Relaxed surfaces of Os3Ir (P63/mmc)

Miller indices refer to the conventional cell with roughly a = 5.5 Å, c = 4.3 Å. A slab's termination, or an adsorbate's site, needn't be the most stable one. Unless it was free, the lattice is the bulk crystal's, which may come from another functional.

A (0001) slab (4 Ir and 12 Os atoms), relaxed in r2SCAN:
16
Lattice="5.4747 0 0 -2.7374 4.7412 0 0 0 20.8699" pbc="T T F"
Os 1.304 0.753 7.245
Os 4.17 0.753 7.245
Ir 0 3.161 7.236
Os 2.737 3.235 7.245
Os 0 1.588 9.349
Os -1.362 3.947 9.349
Os 1.362 3.947 9.349
Ir 2.737 1.58 9.36
Os 1.375 0.794 11.521
Os 4.1 0.794 11.521
Ir 0 3.161 11.51
Os 2.737 3.154 11.521
Os 0 1.506 13.625
Ir 2.737 1.58 13.634
Os -1.433 3.988 13.625
Os 1.433 3.988 13.625

A (0001) slab with H2O added as an adsorbate (2 H, 12 Ir, 1 O and 36 Os atoms), relaxed in r2SCAN with the first 24 atoms held:
51
Lattice="0 9.4825 0 -8.2121 4.7412 0 0 0 20.8699" pbc="T T F"
Os -1.304 0.753 5.995
Ir -5.475 3.161 5.986
Os -2.737 3.235 5.995
Ir 0 3.161 5.986
Os -6.908 5.494 5.995
Os -4.042 5.494 5.995
Os -1.433 5.494 5.995
Ir -2.737 7.902 5.986
Os -5.475 7.976 5.995
Os 0 7.976 5.995
Os -6.779 10.236 5.995
Os -4.17 10.236 5.995
Ir -2.737 1.58 8.11
Os 0 1.588 8.099
Os -6.837 3.947 8.099
Os -4.112 3.947 8.099
Os -1.362 3.947 8.099
Ir -5.475 6.322 8.11
Os -2.737 6.329 8.099
Ir 0 6.322 8.11
Os -6.85 8.689 8.099
Os -4.1 8.689 8.099
Os -1.375 8.689 8.099
Os -5.475 11.07 8.099
Os -1.373 0.795 10.272
Ir -5.469 3.162 10.26
Os -2.742 3.158 10.287
Ir -0.007 3.165 10.274
Os -6.838 5.538 10.276
Os -4.11 5.534 10.276
Os -1.368 5.537 10.288
Os -5.479 7.895 10.276
Ir -2.735 7.896 10.262
Os -0.002 7.894 10.281
Os -6.85 10.275 10.274
Os -4.1 10.278 10.278
Os -6.902 3.984 12.367
Os -4.061 3.995 12.369
Os -1.42 3.983 12.409
Os -8.203 6.232 12.364
Ir -5.482 6.325 12.384
Os -2.754 6.256 12.368
Os -6.763 8.731 12.365
Os -4.166 8.729 12.367
Os -1.303 8.733 12.369
Os -5.476 10.988 12.369
Ir -2.746 11.044 12.384
Ir -8.199 11.079 12.383
O -1.339 3.898 14.691
H -2.008 3.231 14.905
H -0.484 3.487 14.886

A (0001) slab with H2O added as an adsorbate (2 H, 12 Ir, 1 O and 36 Os atoms), relaxed in r2SCAN with the first 24 atoms held:
51
Lattice="0 9.4825 0 -8.2121 4.7412 0 0 0 20.8699" pbc="T T F"
Os -1.304 0.753 5.995
Ir -5.475 3.161 5.986
Os -2.737 3.235 5.995
Ir 0 3.161 5.986
Os -6.908 5.494 5.995
Os -4.042 5.494 5.995
Os -1.433 5.494 5.995
Ir -2.737 7.902 5.986
Os -5.475 7.976 5.995
Os 0 7.976 5.995
Os -6.779 10.236 5.995
Os -4.17 10.236 5.995
Ir -2.737 1.58 8.11
Os 0 1.588 8.099
Os -6.837 3.947 8.099
Os -4.112 3.947 8.099
Os -1.362 3.947 8.099
Ir -5.475 6.322 8.11
Os -2.737 6.329 8.099
Ir 0 6.322 8.11
Os -6.85 8.689 8.099
Os -4.1 8.689 8.099
Os -1.375 8.689 8.099
Os -5.475 11.07 8.099
Os -1.371 0.796 10.28
Ir -5.475 3.165 10.261
Os -2.742 3.157 10.278
Os -6.838 5.534 10.292
Os -4.113 5.534 10.292
Os -1.366 5.537 10.277
Ir -8.208 7.9 10.262
Os -5.476 7.894 10.292
Ir -2.741 7.9 10.261
Os -6.849 10.271 10.278
Os -4.1 10.272 10.277
Os -8.208 12.639 10.28
Os -0.025 1.501 12.368
Ir -2.74 1.581 12.383
Os -4.03 3.967 12.369
Os -1.42 3.98 12.372
Os -2.714 6.241 12.368
Ir -5.48 6.318 12.421
Ir 0 6.32 12.383
Os -1.315 8.723 12.372
Os -6.789 8.752 12.369
Os -4.164 8.753 12.368
Os -5.475 11.006 12.372
Os -6.922 13.45 12.368
O -5.451 6.339 14.711
H -4.579 5.965 14.912
H -5.379 7.286 14.909

A (0001) slab with NH3 added as an adsorbate (3 H, 12 Ir, 1 N and 36 Os atoms), relaxed in r2SCAN with the first 24 atoms held:
52
Lattice="0 9.4825 0 -8.2121 4.7412 0 0 0 20.8699" pbc="T T F"
Os -1.304 0.753 5.995
Ir -5.475 3.161 5.986
Os -2.737 3.235 5.995
Ir 0 3.161 5.986
Os -6.908 5.494 5.995
Os -4.042 5.494 5.995
Os -1.433 5.494 5.995
Ir -2.737 7.902 5.986
Os -5.475 7.976 5.995
Os 0 7.976 5.995
Os -6.779 10.236 5.995
Os -4.17 10.236 5.995
Ir -2.737 1.58 8.11
Os 0 1.588 8.099
Os -6.837 3.947 8.099
Os -4.112 3.947 8.099
Os -1.362 3.947 8.099
Ir -5.475 6.322 8.11
Os -2.737 6.329 8.099
Ir 0 6.322 8.11
Os -6.85 8.689 8.099
Os -4.1 8.689 8.099
Os -1.375 8.689 8.099
Os -5.475 11.07 8.099
Os -1.371 0.792 10.273
Ir -5.483 3.165 10.276
Os -2.741 3.153 10.277
Os -6.843 5.537 10.284
Os -4.112 5.533 10.271
Os -1.362 5.536 10.28
Ir -8.21 7.895 10.26
Os -5.476 7.894 10.28
Ir -2.73 7.904 10.261
Os -0.005 7.899 10.284
Os -6.847 10.277 10.271
Os -4.102 10.28 10.277
Os -0.02 1.522 12.366
Ir -2.743 1.584 12.383
Os -6.882 3.973 12.431
Os -4.021 3.992 12.361
Os -1.423 3.984 12.367
Os -2.737 6.248 12.369
Ir -5.456 6.343 12.382
Ir -0.009 6.295 12.382
Os -6.781 8.729 12.369
Os -4.163 8.723 12.367
Os -1.328 8.739 12.367
Os -5.468 10.968 12.361
N -6.812 13.411 14.631
H -5.963 3.479 14.956
H -6.842 4.876 14.993
H -7.611 12.896 14.987

A (0001) slab with NH3 added as an adsorbate (3 H, 12 Ir, 1 N and 36 Os atoms), relaxed in r2SCAN with the first 24 atoms held:
52
Lattice="0 9.4825 0 -8.2121 4.7412 0 0 0 20.8699" pbc="T T F"
Os -1.304 0.753 5.995
Ir -5.475 3.161 5.986
Os -2.737 3.235 5.995
Ir 0 3.161 5.986
Os -6.908 5.494 5.995
Os -4.042 5.494 5.995
Os -1.433 5.494 5.995
Ir -2.737 7.902 5.986
Os -5.475 7.976 5.995
Os 0 7.976 5.995
Os -6.779 10.236 5.995
Os -4.17 10.236 5.995
Ir -2.737 1.58 8.11
Os 0 1.588 8.099
Os -6.837 3.947 8.099
Os -4.112 3.947 8.099
Os -1.362 3.947 8.099
Ir -5.475 6.322 8.11
Os -2.737 6.329 8.099
Ir 0 6.322 8.11
Os -6.85 8.689 8.099
Os -4.1 8.689 8.099
Os -1.375 8.689 8.099
Os -5.475 11.07 8.099
Os -1.37 0.796 10.278
Ir -5.475 3.168 10.26
Os -2.742 3.157 10.278
Os -6.838 5.535 10.29
Os -4.112 5.535 10.29
Os -1.368 5.538 10.278
Ir -8.206 7.899 10.26
Os -5.475 7.895 10.29
Ir -2.743 7.899 10.26
Os -6.849 10.271 10.278
Os -4.1 10.271 10.278
Os -8.207 12.639 10.278
Os -0.032 1.501 12.365
Ir -2.737 1.58 12.384
Os -4.021 3.963 12.365
Os -1.414 3.977 12.373
Os -2.705 6.242 12.365
Ir -5.475 6.322 12.445
Ir 0 6.322 12.384
Os -1.323 8.718 12.373
Os -6.791 8.76 12.365
Os -4.159 8.76 12.365
Os -5.475 11.01 12.373
Os -6.928 13.445 12.365
N -5.475 6.322 14.617
H -5.475 5.368 14.965
H -6.3 6.798 14.965
H -4.649 6.798 14.965
